Relaxed structures: amorphous SiO2/HfO2 with an oxide layer of 75% Bi and 25% Sn

Each slab has the added oxide between SiO2 below and HfO2 above. Learned potentials melted, quenched and relaxed it. DFT then relaxed only its middle, for up to 12 steps.

A slab (Bi6Hf24O109Si24Sn2), relaxed in r2SCAN:
165
Lattice="10.5 0 0 0 10.5 0 0 0 30" pbc="T T F"
O 0.84 8.941 5.42
O 9.098 7.178 5.662
O 5.346 7.885 5.739
O 3.725 9.862 5.683
O 8.989 4.465 5.924
O 6.382 10.398 5.873
O 1.665 0.791 5.986
O 8.192 1.866 6.079
O 4.191 5.452 6.115
O 6.791 5.821 6.139
Si 2.143 9.735 6.124
O 2.261 3.598 6.151
Si 9.937 8.491 6.199
Si 5.168 9.394 6.306
O 8.937 9.77 6.288
Si 8.383 5.905 6.409
Si 5.375 6.476 6.537
Si 7.77 0.373 6.587
Si 1.586 2.216 6.749
Si 9.028 3.075 6.776
Si 2.922 4.879 6.943
O 0.037 2.566 6.955
O 1.899 6.135 7.182
O 2.336 8.826 7.485
O 10.449 7.977 7.653
O 5.347 9.317 7.935
O 8.534 5.994 8.034
Si 1.474 7.513 7.961
O 2.355 1.893 8.135
O 5.153 6.781 8.134
O 7.542 0.557 8.183
O 8.458 3.424 8.274
O 3.437 4.273 8.374
Si 5.214 8.133 9.05
Si 8.52 4.809 9.144
Si 2.932 2.97 9.189
O 1.604 7.093 9.503
Si 7.684 0.589 9.855
O 9.922 4.794 9.898
O 3.888 8.42 9.929
O 7.284 5.253 9.999
O 3.816 1.999 10.114
O 1.742 3.512 10.193
O 6.336 7.852 10.184
O 6.141 0.67 10.411
O 8.479 9.818 10.499
O 8.435 1.872 10.597
O 5.814 3.292 10.55
Si 0.515 4.274 10.93
Si 5.196 1.865 10.982
Si 1.123 7.136 11.041
O 10.222 7.913 11.076
Si 6.582 4.506 11.22
Si 3.58 8.708 11.507
Si 9.658 9.368 11.571
O 0.287 10.489 11.624
O 1.054 5.615 11.658
Si 6.085 7.25 11.684
O 3.378 10.259 11.75
O 5.632 5.666 11.815
O 10.301 3.198 11.939
O 2.258 7.86 11.94
Bi 1.921 1.255 12.01
Si 8.739 2.643 12.006
O 7.785 3.951 12.131
O 4.834 8.051 12.344
O 7.438 7.389 12.496
O 4.944 1.935 12.55
O 9.21 9.103 13.116
O 8.461 1.794 13.348
Si 8.179 8.054 13.789
O 2.467 1.624 14.029
Sn 4.375 1.194 14.338
O 4.363 9.766 14.304
Bi 3.477 5.546 14.652
O 8.827 6.839 14.672
O 7.148 8.859 14.708
Si 7.748 2.224 14.781
O 7.635 3.835 14.814
O 5.723 6.425 14.911
O 6.278 1.524 14.998
Hf 5.307 8.442 15.293
O 3.453 7.469 15.665
Bi 7.487 5.629 15.819
O 1.533 5.695 15.852
O 8.639 1.664 16.011
O 4.274 4.309 16.046
Bi 1.449 7.757 16.242
O 4 1.063 16.359
O 0.863 2.559 17.019
O 5.665 9.076 17.151
Sn 2.397 1.313 17.439
Bi 6.142 0.803 17.451
O 0.754 10.487 17.464
Hf 9.661 1.38 17.689
Bi 0.651 4.589 17.836
Hf 4.417 4.575 17.993
O 8.156 0.048 18.168
O 6.088 3.384 18.252
O 3.32 2.808 18.422
O 1.647 7.793 18.386
O 2.526 5.255 18.489
O 4.625 6.615 18.519
O 8.926 2.992 18.667
O 7.453 6.924 18.686
O 2.893 10.428 18.859
Hf 5.885 8.158 18.997
Hf 0.903 9.532 19.414
O 5.936 10.285 19.48
O 0.862 3.26 19.694
O 10.073 0.627 19.771
O 9.928 5.406 19.947
Hf 2.968 6.856 19.95
O 9.665 8.553 19.868
O 4.599 4.488 20.143
Hf 6.201 3.287 20.215
Hf 8.231 10.307 20.201
Hf 8.604 6.845 20.266
O 4.388 8.398 20.322
Hf 2.853 3.281 20.376
Hf 9.522 3.519 20.447
Hf 4.029 0.037 20.506
O 4.789 1.89 20.573
O 7.598 1.714 20.801
O 7.521 4.825 20.811
O 1.936 8.538 20.819
O 7.267 8.5 20.796
O 2.294 1.386 20.926
O 2.197 5.206 20.945
O 3.414 3.294 22.484
O 8.663 3.305 22.476
O 3.416 6.8 22.483
O 8.666 6.791 22.476
O 3.412 10.296 22.484
O 8.661 10.293 22.475
O 0.889 3.299 22.67
O 6.136 3.299 22.671
O 0.892 6.799 22.675
O 6.139 6.797 22.669
O 0.886 10.299 22.67
O 6.135 10.299 22.671
Hf 2.006 1.548 22.966
Hf 7.252 1.548 22.959
Hf 2.008 5.048 22.966
Hf 7.26 5.048 22.961
Hf 2.008 8.549 22.968
Hf 7.255 8.548 22.958
Hf 4.674 3.296 24.066
Hf 9.921 3.297 24.06
Hf 4.676 6.796 24.064
Hf 9.921 6.795 24.062
Hf 4.671 10.296 24.067
Hf 9.919 10.296 24.059
O 3.38 1.546 24.438
O 8.629 1.549 24.424
O 3.385 5.049 24.436
O 8.632 5.05 24.437
O 3.382 8.549 24.44
O 8.63 8.545 24.428
O 0.569 1.547 24.488
O 5.822 1.548 24.491
O 0.574 5.046 24.49
O 5.827 5.047 24.489
O 0.571 8.549 24.491
O 5.825 8.546 24.488

A slab (Bi6Hf24O109Si24Sn2), relaxed in r2SCAN:
165
Lattice="10.5 0 0 0 10.5 0 0 0 30" pbc="T T F"
O 9.739 0.756 5.458
O 1.187 9.284 5.587
O 9.006 8.667 5.785
O 8.738 3.546 5.884
O 8.251 6.157 5.869
Si 10.173 9.781 6.044
O 2.245 6.961 6.244
O 3.973 8.956 6.187
O 6.047 0.08 6.303
Si 9.345 2.083 6.368
O 5.645 2.652 6.394
O 3.972 4.904 6.394
O 6.487 8.022 6.456
Si 2.411 8.58 6.459
Si 8.047 7.609 6.583
Si 8.325 4.835 6.806
O 3.032 2.526 6.912
Si 5.438 9.182 6.862
O 0.265 2.458 7.034
Si 4.377 3.445 7.026
Si 6.451 1.424 7.106
O 8.058 1.578 7.229
Si 2.793 5.747 7.173
O 1.712 4.614 7.644
Si 1.647 2.975 7.667
O 6.914 4.845 7.653
O 10.213 9.863 7.665
O 9.506 5.06 7.919
O 2.159 9.079 7.995
O 8.411 7.379 8.191
O 3.34 6.514 8.485
O 5.422 9.258 8.505
O 5.941 1.275 8.639
O 4.755 3.789 8.586
O 0.404 7.352 8.588
Si 0.667 8.96 8.609
Si 9.608 6.411 8.817
Si 6.05 4.673 9.034
O 1.731 2.239 9.096
Si 5.265 0.026 9.509
O 5.482 5.986 9.707
O 3.847 0.582 10.043
Si 3.88 6.162 9.969
O 0.445 9.646 10.02
O 6.846 3.844 10.181
Si 2.004 3.45 10.38
O 3.051 4.796 10.414
O 9.416 6.131 10.385
O 0.589 4.129 10.71
O 5.837 9.659 10.796
O 3.998 7.44 11.006
Bi 8.244 8.518 11.098
O 7.87 1.725 11.446
Si 3.175 0.94 11.495
O 2.567 2.441 11.493
Si 7.467 3.292 11.587
Si 10.04 5.073 11.567
Si 0.551 9.92 11.62
Si 5.277 8.316 11.659
O 6.61 7.403 11.807
O 8.788 4.134 11.914
O 2.092 10.298 11.891
O 10.162 0.701 12.047
O 10.392 8.579 12.23
Si 8.623 0.812 12.589
O 4.286 0.948 12.635
O 7.909 9.864 12.573
O 0.068 5.855 12.813
O 6.507 3.367 12.895
O 4.809 8.891 13.072
Bi 4.94 5.083 13.802
Si 4.614 10.363 13.811
O 8.519 1.44 14.073
Bi 0.039 7.677 14.405
O 5.925 0.453 14.534
Sn 6.83 2.328 14.731
O 3.405 10.059 14.819
O 6.485 5.918 14.912
O 9.678 9.495 14.904
O 5.17 3.366 15.109
O 3.393 5.274 15.201
O 8.087 3.84 15.653
O 8.986 6.464 15.742
O 2.156 2.504 15.905
Si 7.683 5.403 15.856
Bi 1.773 0.47 16.19
Bi 1.041 5.232 16.25
Hf 8.487 10.289 16.257
Hf 3.607 3.641 16.483
O 7.289 8.699 16.524
O 7.193 1.52 16.555
O 1.185 7.386 16.599
Bi 4.724 8.951 16.754
O 9.796 1.163 17.077
O 3.607 0.306 17.322
O 7.366 5.648 17.466
O 2.464 4.773 17.654
Sn 8.434 7.434 17.656
O 9.543 9.154 17.749
Hf 8.935 2.885 17.762
O 10.255 4.393 17.841
O 4.537 2.98 18.079
O 3.311 8.337 18.349
O 5.704 9.957 18.289
O 1.233 10.173 18.332
Hf 6.049 1.591 18.424
Hf 1.096 8.117 18.513
O 7.173 3.299 18.669
O 10.016 6.816 18.753
O 7.816 0.534 18.856
Hf 9.908 0.359 19.226
O 7.319 7.509 19.299
O 9.789 2.291 19.414
Hf 3.358 10.385 19.434
O 5.071 6.251 19.498
O 2.324 1.514 19.703
Hf 6.774 5.124 19.673
O 1.758 6.594 19.74
Hf 0.179 5.13 19.803
Hf 6.972 9.319 19.904
O 4.875 1.267 19.981
Hf 3.524 3.013 20.016
Hf 3.631 7.32 20.159
O 8.745 4.864 20.35
O 2.084 9.106 20.413
O 5.344 3.994 20.516
O 1.835 4.101 20.453
O 5.008 9.065 20.493
O 8.94 9.561 20.474
O 0.025 2.686 22.108
O 3.55 2.687 22.111
O 7.038 2.684 22.114
O 0.04 7.936 22.106
O 3.56 7.938 22.104
O 7.05 7.935 22.109
O 0.042 5.212 22.306
O 3.548 5.213 22.307
O 7.044 5.215 22.312
O 0.041 10.464 22.299
O 3.545 10.466 22.297
O 7.044 10.466 22.306
Hf 1.793 4.106 22.591
Hf 5.295 4.1 22.6
Hf 8.79 4.099 22.597
Hf 1.794 9.355 22.584
Hf 5.296 9.351 22.588
Hf 8.792 9.35 22.59
Hf 0.037 1.437 23.691
Hf 3.542 1.436 23.692
Hf 7.04 1.437 23.699
Hf 0.046 6.689 23.692
Hf 3.551 6.691 23.692
Hf 7.048 6.691 23.699
O 1.791 0.296 24.109
O 5.287 0.291 24.115
O 8.793 0.291 24.117
O 1.784 2.736 24.058
O 5.289 2.734 24.077
O 8.783 2.734 24.075
O 1.797 5.549 24.115
O 5.295 5.545 24.123
O 8.799 5.544 24.121
O 1.801 7.989 24.055
O 5.301 7.987 24.067
O 8.796 7.986 24.069

A slab (Bi6Hf24O109Si24Sn2), relaxed in r2SCAN:
165
Lattice="10.5 0 0 0 10.5 0 0 0 29" pbc="T T F"
O 0.157 7.94 5.044
O 8.508 2.124 5.077
O 2.84 7.321 5.127
O 8 7.351 5.088
O 0.565 1.267 5.231
O 2.162 9.77 5.241
O 5.884 2.443 5.316
O 5.411 6.386 5.292
O 3.276 1.653 5.448
O 7.429 4.682 5.445
O 9.048 9.944 5.443
Si 1.643 8.293 5.624
Si 9.534 1 5.71
Si 9.2 8.319 5.694
Si 7.337 3.072 5.75
Si 6.974 6.236 5.763
Si 1.981 0.748 5.857
Si 3.934 6.487 5.986
O 3.195 5.057 6.211
Si 4.66 1.943 6.266
O 4.979 0.571 7.082
O 1.437 8.235 7.221
O 9.583 1.3 7.313
O 9.196 7.953 7.297
O 7.467 2.858 7.358
O 4.41 3.12 7.355
O 7.012 6.582 7.365
O 4.149 7.168 7.428
O 1.915 0.639 7.502
Si 3.121 4.091 7.499
O 1.792 3.168 7.631
O 7.395 0.229 7.928
Si 8.22 1.629 8.117
Si 5.835 0.018 8.335
Si 8.152 7.243 8.325
Si 1.863 1.843 8.594
O 5.505 9.004 8.711
O 3.208 4.957 8.818
Si 1.614 8.204 8.785
Si 4.468 7.783 8.871
O 8.904 5.986 9.105
O 1.287 6.707 9.316
O 3.107 8.517 9.347
O 5.63 1.165 9.492
O 3.195 1.887 9.482
O 0.62 9.218 9.545
O 7.761 8.207 9.574
O 0.727 1.748 9.749
O 8.387 1.958 9.651
O 4.901 6.561 9.892
Si 4.023 5.185 10.168
Si 4.56 2.113 10.271
O 4.803 3.775 10.438
Si 9.073 5.551 10.663
Si 1.411 6.353 10.888
O 8.399 4.153 11.017
Si 8.375 2.558 11.133
O 0.122 5.432 11.183
Si 8.007 8.227 11.207
Si 0.478 9.149 11.158
O 2.835 5.615 11.251
Si 0.715 1.59 11.393
O 9.424 9.009 11.504
O 8.311 6.655 11.578
O 1.286 7.798 11.692
O 1.008 0.019 11.8
O 4.551 1.503 11.759
O 9.672 1.919 11.866
O 7.076 2.173 11.986
O 1.738 2.51 12.157
O 6.987 8.898 12.211
Si 5.672 1.976 12.848
O 5.053 3.28 13.567
Bi 8.019 10.427 13.663
O 6.087 0.801 13.907
Bi 2.436 3.483 13.943
Bi 2.921 7.756 14.28
Bi 7.667 6.073 14.52
O 4.983 7.231 14.759
O 2.131 5.909 14.896
O 7.515 3.946 15.005
O 0.271 3.642 15.062
O 9.689 6.607 15.127
O 3.153 2.044 15.289
O 1.231 8.939 15.318
O 8.492 1.306 15.423
O 8.258 9.207 15.458
Bi 5.357 2.78 15.832
O 3.96 9.525 15.931
Sn 9.052 3.117 16.057
Hf 0.69 5.333 16.248
Hf 10.06 8.308 16.268
Bi 2.29 0.213 16.467
O 7.015 6.593 16.481
Hf 5.283 8.1 16.543
O 4.489 4.264 17.048
O 9.234 4.885 17.149
Hf 8.058 0.273 17.171
O 1.033 7.054 17.321
O 6.609 1.786 17.548
O 3.917 7.067 17.504
O 9.94 9.895 17.491
O 1.533 4.18 17.572
O 6.463 9.476 17.621
O 9.412 2.055 17.703
Hf 7.882 6.112 18.221
O 9.202 7.624 18.151
O 2.487 9.425 18.294
O 2.71 1.63 18.632
Hf 4.847 5.421 18.578
O 6.681 4.514 18.724
O 6.093 7.11 18.807
Hf 2.307 7.425 18.824
Hf 2.371 3.539 19.206
O 8.259 0.192 19.264
Sn 6.066 2.341 19.384
O 3.006 5.587 19.398
Hf 9.681 9.129 19.548
Hf 6.082 9.136 19.642
O 4.998 0.528 19.698
Hf 9.675 1.784 19.661
Hf 2.892 0.03 19.858
O 0.507 0.279 19.87
O 4.435 3.385 19.907
O 0.71 3.039 20.136
O 0.867 8.055 20.096
O 4.136 8.545 20.089
O 7.845 2.604 20.202
O 7.857 8.348 20.226
O 2.571 4.353 21.806
O 6.068 4.36 21.803
O 9.57 4.354 21.801
O 2.572 9.602 21.805
O 6.069 9.609 21.801
O 9.566 9.605 21.802
O 2.569 1.824 21.997
O 6.068 1.832 21.995
O 9.57 1.827 21.997
O 2.569 7.074 21.999
O 6.069 7.082 22.002
O 9.569 7.077 21.992
Hf 0.82 2.941 22.287
Hf 4.318 2.945 22.287
Hf 7.819 2.946 22.284
Hf 0.82 8.191 22.284
Hf 4.317 8.194 22.289
Hf 7.82 8.196 22.285
Hf 2.568 0.355 23.389
Hf 6.068 0.359 23.386
Hf 9.568 0.356 23.387
Hf 2.568 5.605 23.39
Hf 6.068 5.608 23.39
Hf 9.568 5.607 23.384
O 0.819 1.502 23.816
O 4.318 1.504 23.813
O 7.818 1.506 23.811
O 0.819 4.311 23.758
O 4.32 4.312 23.762
O 7.819 4.313 23.758
O 0.816 6.753 23.813
O 4.317 6.754 23.817
O 7.822 6.756 23.812
O 0.817 9.561 23.756
O 4.32 9.563 23.762
O 7.819 9.563 23.76

A slab (Bi6Hf24O109Si24Sn2), relaxed in r2SCAN:
165
Lattice="10.5 0 0 0 10.5 0 0 0 30" pbc="T T F"
O 2.934 7.616 5.229
O 2.021 5.082 5.383
O 2.283 10.496 5.598
O 10.009 3.853 5.748
O 4.697 5.555 5.788
Si 3.159 6.142 5.913
O 1.854 2.555 6.003
O 7.084 4.106 6.004
Si 2.674 8.983 6.111
Si 1.091 3.98 6.181
O 6.705 0.15 6.362
Si 2.622 1.268 6.581
O 4.266 1.364 6.569
Si 8.585 3.684 6.595
O 9.384 10.019 6.558
Si 6.032 5.204 6.678
O 4.204 9.258 6.689
O 8.49 2.088 6.939
O 6.965 6.523 6.931
O 1.292 8.655 6.943
Si 5.177 0.056 6.968
Si 8.154 0.487 7.089
O 9.471 7.399 7.161
Si 10.236 8.835 7.354
O 2.877 6.383 7.501
O 1.141 4.42 7.748
O 8.774 4.814 7.775
Si 8.352 6.4 7.794
O 2.164 1.002 8.141
O 5.543 4.683 8.151
O 5.476 10.496 8.531
Si 2.068 5.465 8.564
O 8.065 0.122 8.667
O 4.106 2.484 8.932
O 10.206 9.215 8.935
Si 4.633 3.996 9.277
O 7.792 6.742 9.303
Si 2.79 1.693 9.484
O 3.323 4.918 9.461
O 1.122 6.205 9.63
Si 9.359 10.335 9.715
O 10.346 1.053 10.089
Sn 6.335 0.103 10.233
O 2.017 2.94 10.226
O 6.443 8.719 10.385
O 2.412 0.548 10.625
O 5.519 3.82 10.608
Si 6.904 7.211 10.617
O 7.322 1.8 10.757
O 5.466 6.556 11.134
O 8.685 9.895 11.13
O 4.954 1.195 11.169
Si 1.407 6.299 11.233
Si 0.951 0.852 11.287
Si 5.982 2.475 11.387
O 2.801 7.083 11.447
Si 1.985 3.322 11.815
O 7.934 6.939 11.817
O 0.147 7.07 11.846
O 1.463 4.824 11.944
Si 4.283 7.037 12.171
O 0.504 10.113 12.229
O 0.939 2.151 12.293
O 3.299 3.06 12.718
Si 9.268 7.071 12.705
Si 9.397 9.995 12.667
O 4.547 8.499 12.816
O 5.898 2.811 12.975
O 4.028 5.976 13.401
O 9.207 8.563 13.368
O 8.951 0.736 13.53
Si 4.471 2.412 13.646
O 9.276 5.892 13.776
O 4.342 0.783 13.934
Bi 2.979 9.344 14.013
Bi 10.022 2.278 14.727
Si 3.838 6.123 15.018
O 4.49 2.902 15.203
O 3.306 7.64 15.382
Bi 8.078 5.746 15.496
O 8.529 3.505 15.591
O 2.806 5.008 15.717
O 5.217 5.647 15.708
O 2.726 0.121 15.938
Sn 4.66 0.884 16.018
O 6.7 1.003 16.201
O 8.137 8.161 16.33
O 5.196 9.452 16.31
O 9.538 1.126 16.462
O 9.886 6.018 16.51
O 1.179 2.565 16.563
Hf 4.538 4.118 16.942
O 0.482 9.15 17.039
Hf 7.955 2.317 17.24
Hf 7.128 9.621 17.211
Hf 1.033 0.542 17.263
Bi 1.275 4.609 17.267
O 6.507 3.939 17.493
O 4.551 2.041 17.622
Hf 9.776 7.695 17.653
Bi 3.887 8.392 17.74
O 3.894 6.24 18.004
O 3.068 3.925 18.485
O 5.95 8.527 18.48
O 7.72 0.76 18.56
O 2.555 0.249 18.68
O 8.809 3.496 18.727
O 0.697 6.785 18.804
O 8.465 8.909 18.751
O 0.108 0.651 19.113
O 8.295 6.437 19.076
Hf 7.246 4.727 19.316
Hf 3.922 1.661 19.552
O 5.829 6.236 19.729
O 5.184 3.759 19.923
Hf 3.95 5.41 19.854
O 4.884 0.022 19.989
Hf 7.051 7.756 20.016
Hf 8.909 10.48 20.047
Hf 1.513 10.196 20.42
O 10.384 8.925 20.502
Bi 10.454 3.427 20.553
O 2.13 1.681 20.804
O 2.165 5.524 20.808
Hf 0.597 6.954 20.77
O 2.536 8.543 20.921
O 9.031 1.842 21.022
O 7.372 9.547 21.061
O 7.424 4.426 21.249
O 9.854 5.393 21.209
O 4.529 1.92 21.458
O 4.535 5.709 21.915
Hf 5.57 0.128 21.971
Hf 5.588 3.76 22.042
O 7.158 7.107 22.152
O 5.074 8.583 22.532
O 1.546 10.391 22.531
O 6.513 2.18 22.702
O 1.182 3.747 22.656
O 1.4 7.007 22.671
O 9.557 10.366 22.654
Hf 2.758 1.755 22.793
Hf 8.364 1.612 22.945
O 3.806 3.573 22.945
Hf 8.397 5.435 22.91
O 9.443 7.225 22.908
Hf 2.7 5.368 22.97
Hf 2.989 8.792 22.979
O 9.052 3.531 23.15
O 3.985 0.216 23.217
O 7.056 0.028 23.314
Hf 8.059 8.735 23.316
O 6.487 4.947 23.69
Hf 5.614 6.811 23.769
O 3.619 6.958 24.031
Hf 0.365 10.465 24.244
Hf 0.189 3.58 24.35
Hf 0.303 7.118 24.369
O 1.577 1.796 24.456
O 9.573 1.615 24.637
O 1.658 8.843 24.609
O 1.569 5.222 24.679
O 9.593 5.405 24.691
O 6.889 7.938 24.721
O 9.631 8.875 24.794

A slab (Bi6Hf24O109Si24Sn2), relaxed in r2SCAN:
165
Lattice="10.5 0 0 0 10.5 0 0 0 30" pbc="T T F"
O 0.076 7.246 5.332
O 2.615 6.814 5.508
O 3.907 4.44 5.912
O 7.717 6.801 5.861
O 5.443 2.107 5.998
O 6.523 4.466 6.049
O 1.752 9.341 5.973
Si 1.427 7.761 6.083
O 3.986 0.092 6.158
O 5.176 6.732 6.15
Si 3.738 6.014 6.34
Si 9.23 7.217 6.261
O 6.92 10.473 6.344
O 9.103 8.836 6.447
Si 5.208 3.607 6.475
Si 6.545 5.991 6.617
Si 5.449 0.635 6.678
Si 2.524 10.424 6.905
O 1.488 1.186 7.131
Si 8.323 10.082 7.114
O 9.348 0.839 7.316
O 10.342 3.313 7.345
O 9.539 5.99 7.305
O 1.266 7.563 7.7
Si 0.108 1.765 7.826
O 3.376 6.123 7.925
O 5.057 3.62 8.092
Si 10.142 4.735 8.126
O 5.37 0.556 8.297
O 6.45 5.825 8.268
O 2.964 9.984 8.424
O 7.96 9.428 8.541
O 1.083 5.178 8.736
Si 2.001 6.512 8.696
Si 5.653 4.68 9.155
Si 4.172 0.146 9.303
O 0.211 1.744 9.439
O 9.168 4.586 9.431
O 3.712 1.429 10.118
O 6.561 3.728 10.114
O 2.344 7.163 10.095
O 4.621 5.398 10.189
Si 7.993 9.19 10.175
O 4.718 9.557 10.275
O 7.672 0.143 10.812
O 6.793 8.196 10.771
O 9.437 8.646 10.763
Si 0.275 2.116 11.015
Si 9.533 4.774 11.007
O 0.219 3.709 11.298
O 3.218 3.534 11.384
O 10.075 6.222 11.399
Si 3.182 1.947 11.539
Si 5.413 8.776 11.466
Si 4.121 4.814 11.626
O 1.625 1.504 11.662
Si 6.833 3.683 11.704
Si 2.65 7.266 11.667
O 9.573 1.507 11.857
O 8.217 4.503 11.94
Si 10.118 7.738 11.979
O 4.112 7.92 11.973
Si 8.095 0.935 12.164
O 1.275 7.945 12.245
O 7.031 2.189 12.288
O 3.027 5.807 12.32
O 5.526 4.422 12.417
O 4.023 1.564 12.835
O 5.835 9.628 12.759
O 9.33 7.92 13.363
O 8.24 0.068 13.481
Sn 4.71 0.124 13.996
O 2.996 9.771 14.252
Bi 1.403 0.857 14.662
Hf 8.844 9.278 14.868
O 0.208 9.792 15.069
Bi 2.848 7.559 15.175
Bi 9.108 5.473 15.351
O 5.517 1.047 15.477
Bi 5.813 4.151 15.452
O 7.854 3.308 15.583
O 4.531 6.277 15.634
O 6.882 8.882 15.612
O 1.183 6.104 15.848
O 0.233 2.257 15.936
O 7.062 5.876 16.035
O 8.381 0.477 16.211
O 9.552 7.494 16.348
O 2.497 0.958 16.595
O 4.223 8.765 16.582
Hf 5.798 7.403 16.764
Hf 6.547 0.028 16.87
Hf 9.004 2.362 16.884
O 9.756 4.466 17.035
Si 0.546 7.103 16.965
O 1.654 8.314 17.048
Bi 1.985 2.948 17.31
O 5.335 3.738 17.402
Hf 2.942 9.824 17.966
O 6.506 8.89 18.085
O 0.47 6.378 18.458
O 5.231 6.373 18.506
O 4.588 0.465 18.563
O 7.624 0.858 18.624
O 0.247 2.685 18.591
O 8.043 3.323 18.586
O 7.974 5.778 18.849
Hf 6.297 4.546 18.928
O 1.28 10.48 18.917
Hf 9.69 4.661 19.099
O 2.757 2.582 19.372
O 3.304 8.466 19.478
Sn 7.203 9.722 19.767
O 8.798 8.595 19.904
Hf 0.977 1.415 20.182
Hf 4.373 1.62 20.192
O 5.95 3.016 20.177
Hf 4.508 7.117 20.306
Bi 1.118 7.561 20.293
Hf 8.014 2.125 20.384
Hf 7.901 6.95 20.472
O 9.45 3.446 20.685
O 6.189 8.25 20.669
O 9.577 0.76 20.787
O 6.152 5.686 20.817
O 2.706 6.142 20.774
O 9.76 6.056 20.788
O 6.28 0.589 20.887
O 2.754 0.625 20.957
O 0.94 1.818 22.52
O 4.431 1.817 22.519
O 7.937 1.813 22.517
O 0.943 7.065 22.501
O 4.426 7.065 22.502
O 7.937 7.059 22.499
O 0.939 4.535 22.712
O 4.438 4.536 22.713
O 7.938 4.531 22.703
O 0.941 9.789 22.703
O 4.437 9.79 22.703
O 7.939 9.786 22.696
Hf 2.688 0.409 23
Hf 6.189 0.403 22.995
Hf 9.69 0.403 22.996
Hf 6.189 5.647 22.986
Hf 9.688 5.646 22.986
Hf 2.688 5.653 22.991
Hf 0.938 3.066 24.107
Hf 4.438 3.066 24.106
Hf 7.938 3.064 24.103
Hf 0.94 8.313 24.087
Hf 4.437 8.314 24.088
Hf 7.939 8.312 24.082
O 2.687 1.77 24.482
O 6.189 1.768 24.473
O 9.688 1.766 24.475
O 2.688 4.215 24.526
O 6.191 4.212 24.525
O 9.685 4.211 24.524
O 2.687 7.02 24.466
O 6.187 7.019 24.453
O 9.69 7.016 24.454
O 2.689 9.463 24.519
O 6.19 9.459 24.514
O 9.687 9.456 24.512
